Relaxed point defects in Sr3CuZn3 (Imm2)

Each is one defect in a periodic cell, named by the atoms that it adds and removes. Nearby atoms may have rearranged, and its site needn't be the most stable one. Unless it was free, the lattice is the bulk crystal's, which may come from another functional.

One Sr vacancy (Cu7Sr20Zn21), relaxed in r2SCAN:
48
Lattice="2.2436 2.2129 9.8948 -6.7307 6.6387 9.8948 -17.9486 0 19.7895" pbc="T T T"
Sr -2.125 2.122 6.256
Zn -4.421 4.386 7.288
Zn -4.428 2.126 8.626
Zn 0.033 2.252 8.701
Sr -6.73 4.347 9.796
Sr -2.21 4.412 9.911
Cu -4.473 2.185 11.14
Cu 0.005 2.24 11.14
Cu -8.97 2.169 11.292
Zn -8.958 4.448 12.122
Zn -4.43 4.392 12.371
Sr -6.754 2.311 13.421
Sr -6.758 6.508 13.435
Sr -2.13 2.12 13.51
Sr -11.109 2.353 13.575
Sr -4.36 4.383 16.095
Zn -9.588 4.469 16.602
Zn -7.365 3.158 16.706
Zn -7.29 5.753 16.809
Zn -11.127 2.373 17.125
Zn -11.098 6.549 17.074
Zn -11.3 4.476 18.615
Sr -8.869 2.342 19.736
Sr -8.934 6.549 19.696
Sr -13.405 2.212 19.828
Sr -13.52 6.683 19.771
Cu -15.674 4.445 21.13
Cu -11.155 4.469 21.09
Zn -15.701 2.18 22.321
Zn -11.111 2.256 22.275
Zn -15.684 6.636 22.322
Zn -11.203 6.672 22.281
Sr -17.901 4.439 23.364
Sr -13.429 4.435 23.364
Sr -15.735 2.115 26.055
Sr -20.133 6.688 26.095
Sr -11.343 6.75 26.11
Sr -15.615 6.768 26.089
Zn -13.485 4.411 27.087
Zn -17.865 4.455 27.057
Zn -22.433 6.608 28.465
Zn -17.85 6.72 28.46
Zn -13.473 6.545 28.582
Sr -15.695 4.414 29.738
Cu -22.409 6.608 30.97
Cu -17.888 6.668 30.963
Zn -17.909 4.414 32.209
Sr -20.118 6.635 33.223

One Cu vacancy (Cu6Sr21Zn21), relaxed in r2SCAN:
48
Lattice="2.2436 2.2129 9.8948 -6.7307 6.6387 9.8948 -17.9486 0 19.7895" pbc="T T T"
Sr -2.274 2.23 6.23
Zn -4.509 4.429 7.311
Zn -0.002 2.215 8.534
Zn -4.471 2.222 8.689
Sr -6.754 4.41 9.926
Cu -8.966 2.193 11.161
Cu -4.447 2.216 11.178
Zn -4.484 4.426 12.384
Zn -8.981 4.26 12.538
Sr -6.667 2.189 13.443
Sr -2.182 2.214 13.409
Sr -6.783 6.632 13.421
Sr -11.25 2.181 13.456
Sr -8.982 4.398 16.138
Sr -4.472 4.416 16.127
Zn -11.234 2.203 17.205
Zn -6.698 2.212 17.197
Zn -11.195 6.639 17.201
Zn -6.729 6.611 17.173
Zn -11.214 4.422 18.58
Zn -6.719 4.417 18.564
Sr -13.481 2.215 19.816
Sr -8.974 2.209 19.818
Sr -13.439 6.635 19.817
Sr -8.942 6.625 19.811
Cu -15.709 4.436 21.071
Cu -11.211 4.416 21.071
Zn -15.748 2.218 22.28
Zn -11.232 2.2 22.288
Zn -11.173 6.638 22.276
Zn -15.698 6.652 22.294
Sr -13.455 4.433 23.322
Sr -17.917 4.455 23.355
Sr -15.699 2.213 26.016
Sr -20.222 6.629 26.039
Sr -11.203 6.639 26.042
Sr -15.693 6.663 26.038
Zn -13.469 4.428 27.078
Zn -17.939 4.455 27.081
Zn -22.471 6.642 28.478
Zn -17.959 6.639 28.464
Zn -13.461 6.637 28.475
Sr -20.178 4.443 29.713
Sr -15.734 4.437 29.712
Cu -22.477 6.638 30.968
Cu -17.965 6.654 30.952
Zn -17.947 4.59 32.328
Sr -20.247 6.667 33.228

One Zn vacancy (Cu7Sr21Zn20), relaxed in r2SCAN:
48
Lattice="2.2436 2.2129 9.8948 -6.7307 6.6387 9.8948 -17.9486 0 19.7895" pbc="T T T"
Sr -2.226 2.204 6.268
Zn -4.49 4.413 7.282
Zn -4.495 2.215 8.669
Zn 0.012 2.322 8.733
Sr -6.763 4.414 9.888
Sr -2.272 4.437 9.918
Cu -8.978 2.223 11.218
Cu -4.479 2.206 11.174
Cu -0.023 2.195 11.184
Zn -8.98 4.426 12.384
Zn -4.492 4.425 12.377
Sr -6.723 6.648 13.309
Sr -6.713 2.22 13.448
Sr -11.22 2.207 13.454
Sr -2.241 2.223 13.457
Sr -8.96 4.435 16.171
Sr -4.52 4.433 16.175
Zn -11.199 2.209 17.184
Zn -6.729 2.205 17.158
Zn -11.22 6.65 17.187
Zn -11.195 4.431 18.573
Zn -6.749 4.306 18.656
Sr -13.457 2.213 19.807
Sr -9.004 2.192 19.833
Sr -13.428 6.625 19.83
Sr -8.952 6.637 19.799
Cu -15.696 4.445 21.068
Cu -11.207 4.428 21.077
Zn -15.693 2.226 22.275
Zn -11.231 2.2 22.293
Zn -15.706 6.643 22.308
Zn -11.197 6.642 22.292
Sr -17.949 4.415 23.338
Sr -13.449 4.43 23.338
Sr -20.199 6.638 26.046
Sr -15.705 6.641 26.026
Sr -15.721 2.205 26.051
Sr -11.21 6.64 26.052
Zn -17.938 4.433 27.049
Zn -13.467 4.435 27.073
Zn -22.461 6.633 28.449
Zn -17.949 6.631 28.463
Zn -13.459 6.65 28.465
Sr -15.675 4.453 29.697
Cu -22.421 6.636 30.941
Cu -17.963 6.633 30.962
Zn -17.955 4.424 32.178
Sr -20.205 6.636 33.237
